Relaxed structures from a DFT study of these cases:
- an O vacancy with added NH near the interface of amorphous Al2O3 on amorphous InGaZnO4
- an O vacancy near the interface of amorphous Al2O3 on amorphous InGaZnO4

They can include metastable forms and reference structures, such as a clean host or a free molecule. Learned potentials proposed many of the starting structures, and made any amorphous part.

A periodic cell (Al52Ga20HIn20NO157Zn20, charge +3, net moment 1 μB), relaxed in HSE06:
271
Lattice="11 0 0 0 11 0 0 0 25.6374" pbc="T T T"
O 7.564 9.457 0.23
O 0.259 9.915 0.21
Ga 8.277 3.682 0.294
In 2.573 3.956 0.489
Zn 6.879 0.226 0.574
O 5.651 7.201 0.57
Zn 3.52 0.58 0.663
Ga 5.691 5.327 1.002
O 9.016 5.266 0.97
In 9.418 9.056 0.972
In 10.968 6.128 1.093
In 3.575 7.52 1.055
O 1.405 7.718 1.106
O 5.899 3.213 1.185
O 3.849 5.381 1.336
Zn 10.93 2.926 1.62
O 3.328 9.88 1.627
O 0.393 0.993 1.705
O 3.085 2.231 1.665
O 9.019 2.648 1.677
Zn 1.458 9.655 1.778
O 0.915 4.5 2.17
O 5.863 0.285 2.308
O 9.67 7.51 2.441
O 8.861 10.48 2.493
Ga 5.788 2.103 2.576
O 6.405 5.654 2.762
Zn 8.433 5.778 2.767
Ga 10.394 0.315 3.041
O 4.295 7.76 3.063
O 0.427 9.752 3.449
Ga 2.841 2.078 3.459
In 4.194 9.939 3.511
Zn 8.797 2.828 3.585
O 1.067 6.751 3.733
Zn 4.942 4.761 3.795
O 7.083 1.97 3.944
O 4.605 2.729 3.88
Ga 10.742 8.001 3.863
In 7.388 10.841 3.922
Ga 1.351 4.91 3.953
O 9.283 4.586 4.157
In 6.006 7.404 4.231
O 2.925 0.466 4.3
O 1.59 3.047 4.34
Zn 2.884 7.161 4.259
O 10.059 1.41 4.472
O 3.21 5.223 4.548
O 5.947 9.507 4.511
O 7.907 7.092 4.899
Zn 1.54 10.238 5.026
O 2.92 8.9 5.089
O 6.182 4.439 5.341
Ga 5.791 2.639 5.473
Zn 0.233 3.024 5.71
O 10.585 8.284 5.65
O 8.341 10.274 5.742
In 8.236 5.204 5.777
O 0.905 5.008 5.912
O 5.025 6.956 6.069
In 2.859 4.236 6.441
In 9.748 0.601 6.468
O 6.868 1.58 6.501
In 8.666 8.288 6.509
O 4.271 2.569 6.636
Zn 0.319 6.698 6.643
O 0.746 10.843 6.695
In 3.878 8.435 6.867
Zn 2.949 1.121 6.96
O 9.852 2.657 7.009
O 4.348 10.532 7.131
O 1.619 2.674 7.255
Zn 5.644 5.584 7.325
O 9.434 6.419 7.271
In 6.62 10.751 7.424
O 7.412 4.66 7.587
O 1.74 7.848 7.569
O 7.112 8.772 7.789
Ga 0.842 9.457 7.913
In 7.932 2.68 8.027
O 4.043 4.691 8.108
O 8.509 0.561 8.268
Ga 4.507 2.867 8.657
O 10.18 9.201 8.691
In 0.227 3.083 8.775
Zn 8.462 5.706 8.861
O 3.453 1.264 9.023
O 4.239 8.486 8.958
Ga 4.033 10.407 9.015
O 6.229 2.438 9.149
O 5.991 6.236 9.277
O 2.086 9.945 9.25
O 9.307 3.873 9.411
Zn 2.329 7.84 9.549
In 6.309 8.275 9.64
O 5.846 10.498 9.603
O 0.021 1.258 9.73
In 9.448 -0.001 10.02
Zn 1.79 0.661 10.078
Ga 10.032 8.009 10.143
Ga 4.679 5.392 10.232
O 8.398 7.123 10.216
O 1.294 3.98 10.35
O 4.272 3.606 10.436
O 0.585 7.12 10.388
Zn 6.249 1.183 10.596
O 3.234 6.545 10.701
O 8.165 1.246 11.149
Ga 2.72 3.187 11.31
In 8.879 3.164 11.251
O 9.82 9.434 11.362
O 2.338 1.454 11.735
In 1.386 5.687 11.659
Zn 7.481 6.369 11.902
O 5.892 8.545 11.923
O 3.324 9.315 11.938
O 5.45 5.954 11.972
Ga 4.263 7.551 11.972
O 5.204 1.175 12.228
O 8.155 4.621 12.417
Zn 4.894 10.323 12.484
O 10.371 2.726 12.639
O 2.75 4.403 12.665
H 7.895 1.41 12.785
N 10.403 1.417 13.043
Ga 9.787 8.826 13.093
Ga 1.314 1.11 13.174
O 8.245 7.75 13.191
Zn 4.426 4.945 13.406
O 0.206 5.347 13.432
O 0.512 8.035 13.38
Ga 2.245 8.925 13.405
O 3.288 7.219 13.475
O 7.693 1.822 13.669
Ga 5.795 1.972 13.72
Ga 6.658 8.434 13.794
O 5.953 3.766 13.942
O 1.511 10.557 14.014
Al 7.746 4.114 14.054
O 6.168 10.162 14.116
Al 10.962 3.784 14.22
O 1.163 2.482 14.339
Al 0.486 6.681 14.564
O 9.548 9.876 14.564
O 9.283 3.575 14.905
In 9.304 0.964 14.955
O 7.458 5.568 15.043
O 3.086 9.073 15.14
O 5.743 7.566 15.236
Al 3.613 7.378 15.329
O 5.288 1.431 15.425
O 4.16 5.611 15.364
O 1.912 6.568 15.536
O 10.134 7.097 15.583
Al 6.129 10.89 15.723
Al 1.975 10.284 15.794
O 3.072 3.33 15.898
Al 5.843 5.679 15.88
O 0.586 4.185 15.985
Al 9.862 8.861 16.005
Al 1.424 2.442 16.14
Al 2.453 4.96 16.079
Al 8.558 6.444 16.17
O 7.783 0.244 16.26
O 2.24 0.907 16.332
O 8.21 8.244 16.379
O 0.439 9.555 16.436
O 10.55 1.809 16.486
Al 4.585 2.72 16.51
Al 9.749 3.462 16.742
O 5.758 4.062 16.797
O 5.484 9.687 16.818
Al 6.54 8.219 16.953
O 8.888 5.031 17.211
O 8.052 2.689 17.3
O 6.72 6.385 17.348
O 3.893 7.549 17.286
Al 7.274 4.2 17.681
O 2.692 10.049 17.678
O 2.445 5.158 17.836
Al 7.861 1.044 17.85
Al 4.156 9.193 17.869
O 4.262 1.873 17.99
O 1.52 2.534 18.065
Al 2.605 0.97 18.189
Al 0.942 9.495 18.166
Al 2.712 6.787 18.394
O 10.297 3.438 18.524
O 1.353 7.848 18.587
O 6.434 0.45 18.673
Al 10.877 1.724 18.687
Al 1.135 4.241 18.702
O 6.731 8.452 18.728
O 10.202 9.027 18.674
O 0.878 0.163 18.834
O 9.323 0.731 18.766
O 0.091 5.667 18.93
Al 7.195 6.744 19.168
Al 9.434 4.979 19.256
O 8.927 6.762 19.311
Al 10.675 7.361 19.32
O 7.449 4.674 19.358
Al 5.07 1.42 19.531
O 4.526 9.258 19.637
Al 9.458 10.24 19.707
Al 6.348 9.9 19.834
O 3.309 0.765 19.916
O 3.463 6.664 19.979
O 5.938 6.328 20.343
O 1.888 4.194 20.368
O 0.455 1.881 20.454
O 5.953 2.74 20.46
O 7.964 10.136 20.53
Al 0.961 0.161 20.738
Al 6.128 4.564 20.804
Al 4.848 7.697 20.768
O 1.986 9.677 20.818
O 5.55 0.282 20.921
O 9.751 4.654 20.974
O 0.06 7.405 21.044
Al 3.697 10.321 20.991
Al 2.946 5.423 21.106
O 10.413 10.377 21.122
Al 1.299 2.953 21.501
O 6.204 8.722 21.458
O 4.376 4.523 21.662
Al 6.588 1.615 21.814
Al 0.051 5.718 21.844
Al 1.613 8.126 21.777
O 3.606 8.302 21.977
O 8.238 2.313 22.227
O 1.828 6.266 22.169
Al 7.576 9.583 22.159
O 7.162 4.82 22.303
Al 8.832 4.149 22.402
O 0.996 0.441 22.539
O 2.689 2.422 22.515
O 0.463 3.963 22.641
O 3.829 10.892 22.769
Al 4.138 3.32 22.93
Al 10.592 10.222 22.891
O 7.006 0.09 23.022
O 9.049 9.046 23.004
O 5.586 2.324 23.135
O 9.788 5.877 23.126
Al 2.456 0.83 23.313
O 0.757 8.84 23.268
O 5.03 6.492 23.508
Al 4.152 7.961 23.609
Al 6.556 5.761 23.681
Al 9.282 7.421 23.747
Al 5.336 10.869 23.706
Al 8.679 1.685 23.836
O 9.98 0.515 24.179
O 9.293 3.495 24.177
O 7.58 7.145 24.182
O 5.38 9.159 24.212
Al 0.069 3.943 24.321
O 4.064 3.473 24.694
O 2.848 8.082 24.758
O 2.119 0.559 24.973
Al 5.71 2.648 25.023
Al 1.057 8.396 24.989
O 6.651 4.598 25.07
O 5.175 0.815 25.222
O 7.497 1.944 25.164
O 1.025 5.129 25.19
O 10.288 7.646 25.198
Al 6.554 8.227 25.151
O 0.53 2.591 25.348
Al 0.412 0.765 25.48

A periodic cell (Al52Ga20HIn20NO157Zn20, charge +2), relaxed in HSE06:
271
Lattice="11 0 0 0 11 0 0 0 25.6374" pbc="T T T"
O 7.574 9.457 0.22
O 0.271 9.916 0.213
Ga 8.287 3.691 0.299
In 2.58 3.955 0.486
Zn 6.893 0.226 0.573
O 5.676 7.205 0.595
Zn 3.53 0.574 0.663
Ga 5.698 5.326 1.015
O 9.025 5.27 0.991
In 9.426 9.053 0.972
In 10.978 6.128 1.107
In 3.587 7.521 1.051
O 1.411 7.716 1.105
O 5.894 3.205 1.188
O 3.854 5.386 1.322
Zn 10.935 2.922 1.621
O 3.343 9.853 1.599
O 0.404 0.991 1.704
O 3.09 2.231 1.657
O 9.025 2.65 1.675
Zn 1.47 9.65 1.783
O 0.926 4.487 2.174
O 5.866 0.273 2.3
O 9.674 7.512 2.449
O 8.866 10.491 2.47
Ga 5.793 2.093 2.58
O 6.408 5.633 2.777
Zn 8.441 5.776 2.796
Ga 10.402 0.307 3.035
O 4.308 7.743 3.062
Ga 2.837 2.071 3.45
O 0.428 9.742 3.45
In 4.214 9.918 3.487
Zn 8.798 2.821 3.586
O 1.076 6.738 3.714
Zn 4.954 4.743 3.824
O 7.09 1.955 3.937
O 4.605 2.708 3.885
Ga 10.754 7.989 3.872
In 7.4 10.831 3.92
Ga 1.359 4.895 3.958
O 2.916 0.427 4.211
O 9.283 4.571 4.176
In 6.015 7.389 4.245
Zn 2.893 7.143 4.256
O 1.596 3.03 4.359
O 10.069 1.41 4.458
O 5.958 9.493 4.505
O 3.214 5.206 4.551
O 7.915 7.053 4.911
Zn 1.569 10.233 5.015
O 2.935 8.883 5.079
O 6.176 4.403 5.365
Ga 5.762 2.607 5.497
Zn 0.228 3.039 5.744
O 10.595 8.25 5.659
O 8.389 10.234 5.691
In 8.239 5.165 5.81
O 0.907 5.002 5.902
O 5.029 6.93 6.071
In 9.756 0.596 6.436
O 6.856 1.548 6.492
In 2.85 4.205 6.451
In 8.677 8.264 6.519
O 4.233 2.518 6.643
Zn 0.313 6.67 6.666
O 0.778 10.836 6.684
In 3.883 8.414 6.864
Zn 2.87 1.113 7.049
O 9.829 2.655 7.015
O 4.324 10.512 7.138
O 1.582 2.682 7.291
Zn 5.642 5.557 7.343
O 9.433 6.381 7.298
In 6.592 10.729 7.422
O 7.409 4.616 7.611
O 1.748 7.827 7.552
O 7.104 8.751 7.768
Ga 0.853 9.439 7.898
In 7.925 2.633 8.073
O 4.04 4.654 8.1
O 8.509 0.509 8.186
O 10.178 9.146 8.645
Ga 4.497 2.838 8.682
In 0.174 3.046 8.839
Zn 8.475 5.626 8.906
O 4.246 8.455 8.953
Ga 4.037 10.372 9.025
O 3.443 1.228 9.054
O 6.204 2.355 9.151
O 5.973 6.209 9.274
O 2.085 9.899 9.254
O 9.242 3.781 9.508
Zn 2.327 7.81 9.532
O 0.067 1.147 9.63
In 6.322 8.243 9.64
O 5.855 10.458 9.587
In 9.468 10.926 9.907
Zn 1.806 0.597 10.139
Ga 10.021 7.97 10.128
O 8.38 7.105 10.205
O 1.307 3.956 10.337
Ga 4.673 5.386 10.267
O 0.57 7.074 10.335
O 4.264 3.597 10.443
Zn 6.291 1.109 10.63
O 3.223 6.551 10.71
O 8.218 1.148 11.014
Ga 2.716 3.161 11.329
O 9.844 9.411 11.329
In 8.721 3.072 11.399
In 1.369 5.668 11.63
O 2.295 1.444 11.771
Zn 7.474 6.363 11.936
O 5.9 8.557 11.926
O 3.342 9.345 11.942
O 5.434 5.976 11.969
Ga 4.266 7.573 11.974
O 5.246 1.197 12.247
H 9.742 0.903 12.343
O 8.114 4.645 12.461
Zn 4.901 10.357 12.528
O 10.372 2.761 12.63
O 2.734 4.414 12.645
N 10.347 1.368 13.016
Ga 9.792 8.841 13.079
Ga 1.243 1.133 13.219
O 8.254 7.761 13.187
Zn 4.382 4.964 13.419
O 0.234 5.38 13.416
O 0.527 8.064 13.359
Ga 2.258 8.95 13.407
O 3.299 7.244 13.484
Ga 5.893 2.026 13.716
O 7.732 2.173 13.791
Ga 6.669 8.449 13.791
O 5.85 3.842 13.991
O 1.52 10.57 14.018
Al 7.734 4.025 14.096
O 6.193 10.176 14.121
Al 10.985 3.805 14.179
O 1.197 2.532 14.338
Al 0.507 6.71 14.545
O 9.535 9.927 14.522
In 9.224 1.091 14.916
O 9.372 3.699 14.948
O 7.47 5.535 15.069
O 3.098 9.1 15.147
O 5.758 7.572 15.229
Al 3.615 7.4 15.341
O 5.3 1.439 15.409
O 4.146 5.646 15.398
O 1.912 6.605 15.548
O 10.14 7.136 15.538
Al 6.138 10.912 15.722
Al 1.972 10.307 15.789
O 3.09 3.356 15.916
Al 5.845 5.655 15.859
O 0.638 4.223 16.01
Al 9.848 8.905 15.952
Al 1.44 2.478 16.13
Al 2.454 4.984 16.093
Al 8.586 6.45 16.131
O 7.793 0.265 16.262
O 2.237 0.929 16.329
O 8.216 8.248 16.367
O 0.43 9.573 16.427
O 10.558 1.846 16.49
Al 4.606 2.728 16.483
Al 9.803 3.523 16.735
O 5.766 4.066 16.814
O 5.498 9.701 16.817
Al 6.54 8.214 16.941
O 8.922 5.089 17.244
O 8.081 2.736 17.294
O 3.894 7.583 17.294
O 6.705 6.386 17.357
Al 7.293 4.247 17.668
O 2.692 10.074 17.676
Al 7.88 1.088 17.836
O 2.454 5.188 17.853
Al 4.161 9.225 17.859
O 4.28 1.876 17.97
O 1.539 2.554 18.071
Al 2.615 0.997 18.175
Al 0.933 9.518 18.153
Al 2.713 6.819 18.394
O 10.326 3.476 18.528
O 1.357 7.882 18.602
O 6.458 0.48 18.673
Al 10.89 1.749 18.659
Al 1.144 4.265 18.701
O 6.737 8.467 18.723
O 10.206 9.054 18.692
O 0.881 0.179 18.835
O 9.33 0.767 18.77
O 0.108 5.702 18.961
Al 7.201 6.76 19.162
Al 9.446 5.011 19.254
O 8.931 6.79 19.349
Al 10.678 7.394 19.338
O 7.458 4.696 19.36
Al 5.086 1.447 19.513
O 4.534 9.287 19.634
Al 9.466 10.277 19.706
Al 6.362 9.923 19.817
O 3.319 0.801 19.908
O 3.47 6.688 19.977
O 5.948 6.35 20.35
O 0.462 1.898 20.45
O 1.901 4.208 20.371
O 5.961 2.76 20.463
O 7.971 10.158 20.529
Al 0.966 0.182 20.734
Al 6.143 4.585 20.797
Al 4.852 7.722 20.754
O 2.01 9.708 20.839
O 5.555 0.303 20.911
O 9.76 4.667 20.975
Al 3.716 10.369 20.975
Al 2.957 5.441 21.099
O 0.071 7.432 21.062
O 10.419 10.398 21.126
Al 1.309 2.965 21.496
O 6.206 8.744 21.458
O 4.387 4.545 21.664
Al 6.592 1.63 21.811
Al 0.061 5.732 21.837
Al 1.633 8.143 21.782
O 3.614 8.286 21.985
O 8.246 2.32 22.231
O 1.836 6.273 22.169
Al 7.585 9.594 22.152
O 7.174 4.828 22.307
Al 8.845 4.157 22.4
O 1 0.463 22.542
O 2.702 2.435 22.513
O 0.469 3.967 22.642
O 3.841 10.903 22.766
Al 4.15 3.335 22.927
Al 10.604 10.234 22.89
O 7.008 0.096 23.02
O 9.056 9.054 23.001
O 5.599 2.342 23.136
O 9.8 5.885 23.127
Al 2.466 0.842 23.309
O 0.769 8.857 23.274
O 5.042 6.484 23.556
Al 4.159 7.951 23.612
Al 6.571 5.758 23.692
Al 9.293 7.43 23.742
Al 5.343 10.862 23.706
Al 8.687 1.693 23.839
O 9.986 0.52 24.183
O 9.3 3.503 24.182
O 7.593 7.146 24.185
O 5.383 9.154 24.218
Al 0.077 3.947 24.32
O 4.073 3.476 24.693
O 2.852 8.075 24.757
O 2.131 0.564 24.97
Al 5.715 2.646 25.024
Al 1.063 8.398 24.992
O 6.668 4.599 25.085
O 5.183 0.813 25.218
O 7.504 1.945 25.166
O 1.029 5.131 25.197
O 10.296 7.648 25.198
Al 6.561 8.223 25.152
O 0.537 2.593 25.347
Al 0.423 0.765 25.479

A periodic cell (Al52Ga20HIn20NO157Zn20, charge +2), relaxed in HSE06:
271
Lattice="11 0 0 0 11 0 0 0 25.6374" pbc="T T T"
O 7.575 9.486 0.225
O 0.266 9.937 0.231
Ga 8.314 3.776 0.283
In 2.601 3.983 0.473
O 5.69 7.215 0.61
Zn 6.937 0.254 0.674
Zn 3.542 0.586 0.672
Ga 5.695 5.336 1.036
O 9.001 5.352 1.045
In 9.411 9.111 1.025
In 10.969 6.166 1.141
In 3.587 7.549 1.051
O 1.408 7.744 1.122
O 5.847 3.261 1.158
O 3.846 5.42 1.309
O 3.064 2.253 1.643
O 9.09 2.712 1.601
Zn 10.999 2.93 1.601
O 3.33 9.866 1.602
O 0.402 0.997 1.72
Zn 1.455 9.682 1.817
O 0.919 4.511 2.198
O 5.818 0.331 2.353
O 8.774 10.628 2.447
O 9.645 7.58 2.503
Ga 5.784 2.16 2.552
O 6.385 5.627 2.825
Zn 8.438 5.854 2.866
Ga 10.339 0.351 3.045
O 4.292 7.762 3.057
Ga 2.828 2.081 3.435
Zn 8.838 2.925 3.488
O 0.378 9.781 3.474
In 4.249 9.946 3.472
O 1.035 6.767 3.718
O 7.137 2.139 3.811
O 4.584 2.739 3.867
Zn 4.95 4.757 3.893
Ga 10.723 8.035 3.933
Ga 1.337 4.928 3.968
In 7.342 10.981 4.088
O 2.911 0.431 4.18
O 9.303 4.615 4.228
Zn 2.857 7.181 4.219
In 6.007 7.405 4.234
O 1.659 3.068 4.412
O 10.113 1.522 4.456
O 5.985 9.47 4.471
O 3.195 5.255 4.569
O 7.887 7 4.944
Zn 1.579 10.248 4.993
O 2.932 8.891 5.09
O 8.71 10.134 5.445
Ga 5.703 2.509 5.457
O 6.122 4.324 5.477
Zn 0.142 3.041 5.686
O 10.612 8.207 5.736
O 0.846 4.978 5.899
In 8.204 5.113 5.865
O 6.635 1.035 5.968
O 5.063 6.921 6.086
In 9.767 0.591 6.389
In 2.792 4.13 6.377
In 8.62 8.299 6.497
O 4.154 2.423 6.594
Zn 0.245 6.615 6.686
O 0.816 10.83 6.707
In 3.86 8.366 6.865
Zn 2.738 1.029 7.058
O 9.788 2.633 7.053
O 4.16 10.464 7.237
O 1.518 2.651 7.265
Zn 5.602 5.448 7.283
O 9.338 6.387 7.324
O 1.721 7.768 7.572
In 6.351 10.863 7.597
O 7.405 4.476 7.683
O 7.079 8.892 7.781
Ga 0.824 9.378 7.864
O 8.436 0.492 8.07
O 3.987 4.58 8.055
In 8.035 2.598 8.307
Ga 4.409 2.758 8.553
O 6.085 1.946 8.707
O 10.151 9.137 8.651
In 0.197 3.049 8.837
Zn 8.411 5.635 8.923
O 4.192 8.38 8.967
O 3.327 1.213 9.081
Ga 3.88 10.289 9.116
O 5.982 6.166 9.21
O 1.981 9.842 9.314
Zn 2.281 7.718 9.523
O 9.301 3.838 9.586
In 6.287 8.212 9.588
O 10.962 1.172 9.685
O 5.69 10.398 9.725
In 9.385 10.899 9.823
Ga 10.011 7.965 10.14
Zn 1.692 0.576 10.152
Ga 4.706 5.336 10.233
O 8.345 7.136 10.206
O 1.432 3.898 10.286
O 4.445 3.494 10.364
O 0.535 7.02 10.367
Zn 6.148 1.169 10.55
O 8.103 1.353 10.667
O 3.234 6.479 10.692
Ga 2.855 3.081 11.251
O 9.806 9.446 11.314
In 8.766 3.083 11.487
In 1.417 5.577 11.607
O 2.344 1.4 11.748
O 5.455 5.936 11.926
Zn 7.483 6.397 11.935
O 5.918 8.506 11.949
O 3.373 9.317 11.91
Ga 4.277 7.532 11.953
O 5.258 1.204 12.236
H 9.944 0.865 12.266
O 8.17 4.701 12.481
Zn 4.957 10.33 12.459
O 10.456 2.757 12.619
O 2.842 4.333 12.569
N 10.434 1.363 13.001
Ga 9.813 8.854 13.07
Ga 1.339 1.149 13.234
O 8.283 7.775 13.197
O 0.548 8.082 13.348
Zn 4.424 4.945 13.422
O 0.314 5.365 13.412
Ga 2.295 8.951 13.39
O 3.315 7.224 13.469
Ga 5.947 2.021 13.694
O 7.8 2.18 13.675
Ga 6.688 8.451 13.795
O 5.908 3.833 13.983
O 1.572 10.572 14.016
Al 7.768 4.053 14.095
O 6.227 10.19 14.099
Al 0.033 3.808 14.198
O 1.253 2.545 14.344
Al 0.548 6.721 14.525
O 9.575 9.941 14.516
In 9.27 1.092 14.89
O 9.399 3.69 14.934
O 7.497 5.549 15.074
O 3.135 9.093 15.131
O 5.786 7.58 15.234
Al 3.646 7.398 15.334
O 5.351 1.455 15.39
O 4.183 5.644 15.385
O 1.943 6.605 15.542
O 10.174 7.137 15.52
Al 6.169 10.916 15.708
Al 2.016 10.302 15.79
O 3.124 3.363 15.922
Al 5.877 5.676 15.874
Al 9.89 8.908 15.942
O 0.665 4.225 16.009
Al 1.474 2.479 16.14
Al 2.483 4.989 16.099
Al 8.624 6.459 16.131
O 7.824 0.288 16.235
O 2.273 0.93 16.326
O 8.257 8.257 16.363
O 0.468 9.574 16.423
O 10.588 1.851 16.465
Al 4.645 2.735 16.478
Al 9.828 3.521 16.737
O 5.8 4.078 16.813
O 5.531 9.708 16.808
Al 6.582 8.229 16.945
O 8.953 5.091 17.235
O 8.111 2.74 17.286
O 3.924 7.583 17.29
O 6.739 6.402 17.361
Al 7.326 4.252 17.672
O 2.726 10.072 17.666
Al 7.914 1.09 17.825
O 2.482 5.196 17.855
Al 4.197 9.225 17.86
O 4.318 1.876 17.96
O 1.567 2.559 18.07
Al 2.65 0.999 18.177
Al 0.963 9.524 18.154
Al 2.744 6.826 18.4
O 10.352 3.476 18.528
O 1.386 7.888 18.596
O 6.495 0.485 18.664
Al 10.922 1.754 18.677
Al 1.171 4.273 18.707
O 6.775 8.482 18.721
O 10.237 9.062 18.693
O 0.918 0.187 18.836
O 9.364 0.768 18.761
O 0.131 5.706 18.955
Al 7.23 6.772 19.168
Al 9.473 5.017 19.263
O 8.96 6.798 19.346
Al 10.708 7.401 19.337
O 7.49 4.702 19.36
Al 5.122 1.452 19.509
O 4.562 9.289 19.632
Al 9.49 10.281 19.71
Al 6.39 9.929 19.823
O 3.354 0.807 19.901
O 3.493 6.697 19.984
O 5.971 6.358 20.344
O 1.921 4.219 20.376
O 0.489 1.907 20.454
O 5.992 2.765 20.464
O 7.997 10.172 20.536
Al 0.993 0.189 20.743
Al 6.164 4.593 20.801
Al 4.876 7.728 20.766
O 2.039 9.721 20.844
O 5.58 0.307 20.903
O 9.784 4.68 20.984
Al 3.75 10.38 20.983
Al 2.976 5.453 21.108
O 0.102 7.445 21.059
O 10.446 10.408 21.126
Al 1.327 2.979 21.506
O 6.233 8.749 21.455
O 4.408 4.55 21.656
Al 6.614 1.633 21.824
Al 1.653 8.162 21.796
Al 0.08 5.755 21.855
O 3.637 8.305 21.99
O 1.859 6.289 22.179
Al 7.602 9.608 22.161
O 8.264 2.338 22.253
O 7.19 4.848 22.309
Al 8.86 4.179 22.409
O 1.02 0.474 22.546
O 2.719 2.441 22.512
O 0.495 3.992 22.651
O 3.871 10.922 22.773
Al 4.169 3.342 22.921
Al 10.616 10.254 22.897
O 7.014 0.104 23.022
O 9.076 9.078 23.006
O 5.616 2.352 23.137
O 9.812 5.92 23.13
Al 2.486 0.849 23.319
O 0.777 8.87 23.285
O 5.046 6.493 23.544
Al 4.164 7.96 23.623
Al 6.583 5.785 23.693
Al 5.363 10.871 23.74
Al 9.303 7.46 23.766
Al 8.7 1.718 23.869
O 10.003 0.544 24.188
O 9.323 3.538 24.192
O 7.596 7.18 24.179
O 5.385 9.16 24.233
Al 0.104 3.96 24.329
O 4.087 3.495 24.679
O 2.848 8.082 24.758
O 2.145 0.552 24.974
Al 5.729 2.653 25.023
Al 1.057 8.42 25.014
O 6.703 4.641 25.088
O 5.205 0.827 25.245
O 7.51 1.974 25.183
O 1.018 5.151 25.226
O 10.287 7.681 25.23
Al 6.571 8.241 25.172
O 0.584 2.597 25.33
Al 0.439 0.772 25.49
